Relaxed structures from a DFT study of PF2 adsorbed on Al/Rh-terminated RhAl(110)

They can include metastable forms and reference structures, such as a clean host or a free molecule. Learned potentials proposed many of the starting structures, and made any amorphous part.

A slab (Al32F2PRh32), relaxed in rev-vdW-DF2 with the first 32 atoms held:
67
Lattice="10.3569 0 0 -3.4523 9.7646 0 0 0 22.5" pbc="T T F"
Rh 0.863 1.221 6
Al 3.452 1.221 6
Rh 6.042 1.221 6
Al 8.631 1.221 6
Al 0 3.662 6
Rh 2.589 3.662 6
Al 5.178 3.662 6
Rh 7.768 3.662 6
Rh -0.863 6.103 6
Al 1.726 6.103 6
Rh 4.315 6.103 6
Al 6.905 6.103 6
Al -1.726 8.544 6
Rh 0.863 8.544 6
Al 3.452 8.544 6
Rh 6.042 8.544 6
Al 0 0 8.114
Rh 2.589 0 8.114
Al 5.178 0 8.114
Rh 7.768 0 8.114
Rh -0.863 2.441 8.114
Al 1.726 2.441 8.114
Rh 4.315 2.441 8.114
Al 6.905 2.441 8.114
Al -1.726 4.882 8.114
Rh 0.863 4.882 8.114
Al 3.452 4.882 8.114
Rh 6.042 4.882 8.114
Rh -2.589 7.324 8.114
Al 0 7.324 8.114
Rh 2.589 7.324 8.114
Al 5.179 7.324 8.114
Rh 0.836 1.233 10.201
Al 3.464 1.212 10.238
Rh 6.052 1.216 10.185
Rh 7.788 3.64 10.201
Rh 2.569 3.683 10.201
Al 5.178 3.662 10.235
Rh -0.836 6.091 10.201
Rh 4.305 6.108 10.185
Al 6.893 6.111 10.238
Al -1.726 8.544 10.235
Rh 0.871 8.536 10.185
Rh 6.033 8.552 10.185
Al 8.62 1.206 10.252
Al 0 3.661 10.258
Al 1.736 6.117 10.252
Al 3.452 8.544 10.261
Rh 4.349 2.444 12.236
Rh 6.007 4.88 12.236
Rh -2.598 7.356 12.236
Rh -0.854 9.731 12.236
Rh 7.78 0.018 12.271
Al 1.839 2.361 12.34
Al 8.518 4.962 12.34
Rh 2.576 7.305 12.271
Al 5.177 0.001 12.432
Rh -0.82 2.501 12.399
Rh 0.82 4.821 12.399
Al 5.18 7.322 12.432
Al 0.007 0.02 12.482
Al 6.921 2.454 12.482
Al 3.435 4.87 12.482
Al -0.006 7.303 12.482
P 0 3.661 14.139
F 0.965 2.98 15.23
F -0.962 4.343 15.231

A slab (Al32F2PRh32), relaxed in rev-vdW-DF2 with the first 32 atoms held:
67
Lattice="10.3569 0 0 -3.4523 9.7646 0 0 0 22.5" pbc="T T F"
Rh 0.863 1.221 6
Al 3.452 1.221 6
Rh 6.042 1.221 6
Al 8.631 1.221 6
Al 0 3.662 6
Rh 2.589 3.662 6
Al 5.178 3.662 6
Rh 7.768 3.662 6
Rh -0.863 6.103 6
Al 1.726 6.103 6
Rh 4.315 6.103 6
Al 6.905 6.103 6
Al -1.726 8.544 6
Rh 0.863 8.544 6
Al 3.452 8.544 6
Rh 6.042 8.544 6
Al 0 0 8.114
Rh 2.589 0 8.114
Al 5.178 0 8.114
Rh 7.768 0 8.114
Rh -0.863 2.441 8.114
Al 1.726 2.441 8.114
Rh 4.315 2.441 8.114
Al 6.905 2.441 8.114
Al -1.726 4.882 8.114
Rh 0.863 4.882 8.114
Al 3.452 4.882 8.114
Rh 6.042 4.882 8.114
Rh -2.589 7.324 8.114
Al 0 7.324 8.114
Rh 2.589 7.324 8.114
Al 5.179 7.324 8.114
Rh 0.836 1.233 10.201
Al 3.464 1.212 10.238
Rh 6.052 1.216 10.186
Rh 7.788 3.64 10.201
Rh 2.569 3.683 10.201
Al 5.178 3.662 10.235
Rh -0.836 6.091 10.2
Rh 4.305 6.108 10.186
Al 6.893 6.111 10.238
Al -1.726 8.544 10.235
Rh 0.871 8.536 10.186
Rh 6.034 8.553 10.186
Al 8.62 1.206 10.253
Al 0 3.662 10.259
Al 1.736 6.118 10.252
Al 3.452 8.544 10.262
Rh 4.35 2.443 12.237
Rh 6.008 4.88 12.237
Rh -2.598 7.356 12.237
Rh -0.854 9.732 12.237
Rh 7.781 0.018 12.272
Al 1.839 2.361 12.34
Al 8.518 4.962 12.339
Rh 2.576 7.305 12.272
Al 5.177 0.001 12.432
Rh -0.82 2.502 12.4
Rh 0.82 4.821 12.4
Al 5.18 7.322 12.432
Al 0.007 0.02 12.483
Al 6.922 2.454 12.482
Al 3.436 4.869 12.483
Al -0.007 7.303 12.483
P -0.001 3.663 14.14
F 0.963 2.983 15.231
F -0.965 4.345 15.23

A slab (Al32F2PRh32), relaxed in rev-vdW-DF2 with the first 32 atoms held:
67
Lattice="10.3569 0 0 -3.4523 9.7646 0 0 0 22.5" pbc="T T F"
Rh 0.863 1.221 6
Al 3.452 1.221 6
Rh 6.042 1.221 6
Al 8.631 1.221 6
Al 0 3.662 6
Rh 2.589 3.662 6
Al 5.178 3.662 6
Rh 7.768 3.662 6
Rh -0.863 6.103 6
Al 1.726 6.103 6
Rh 4.315 6.103 6
Al 6.905 6.103 6
Al -1.726 8.544 6
Rh 0.863 8.544 6
Al 3.452 8.544 6
Rh 6.042 8.544 6
Al 0 0 8.114
Rh 2.589 0 8.114
Al 5.178 0 8.114
Rh 7.768 0 8.114
Rh -0.863 2.441 8.114
Al 1.726 2.441 8.114
Rh 4.315 2.441 8.114
Al 6.905 2.441 8.114
Al -1.726 4.882 8.114
Rh 0.863 4.882 8.114
Al 3.452 4.882 8.114
Rh 6.042 4.882 8.114
Rh -2.589 7.324 8.114
Al 0 7.324 8.114
Rh 2.589 7.324 8.114
Al 5.179 7.324 8.114
Rh 0.868 1.218 10.187
Al 3.461 1.225 10.24
Rh 6.077 1.213 10.229
Rh 2.581 3.666 10.186
Al 5.171 3.665 10.242
Rh 7.761 3.655 10.208
Rh -0.857 6.098 10.181
Al 1.723 6.102 10.25
Rh 4.308 6.109 10.183
Al 6.908 6.112 10.233
Al -1.725 8.54 10.24
Rh 0.864 8.544 10.183
Al 3.441 8.523 10.23
Rh 6.022 8.553 10.185
Al 8.635 1.224 10.261
Al -0.004 3.659 10.252
Rh 2.599 -0.001 12.245
Rh 4.297 2.458 12.24
Rh 6.025 4.936 12.236
Rh -2.577 7.318 12.239
Rh -0.849 2.42 12.257
Rh 0.859 4.881 12.258
Rh 2.588 7.332 12.253
Al 5.174 0.013 12.387
Al 1.729 2.443 12.45
Al -1.723 4.895 12.432
Al 3.442 4.89 12.432
Al -0.002 7.32 12.445
Al -3.401 9.73 12.413
Rh 4.397 9.694 12.351
Al 6.837 2.595 12.509
Al 5.199 7.32 12.484
P 7.499 1.064 14.224
F 8.723 1.322 15.233
F 6.491 0.514 15.353
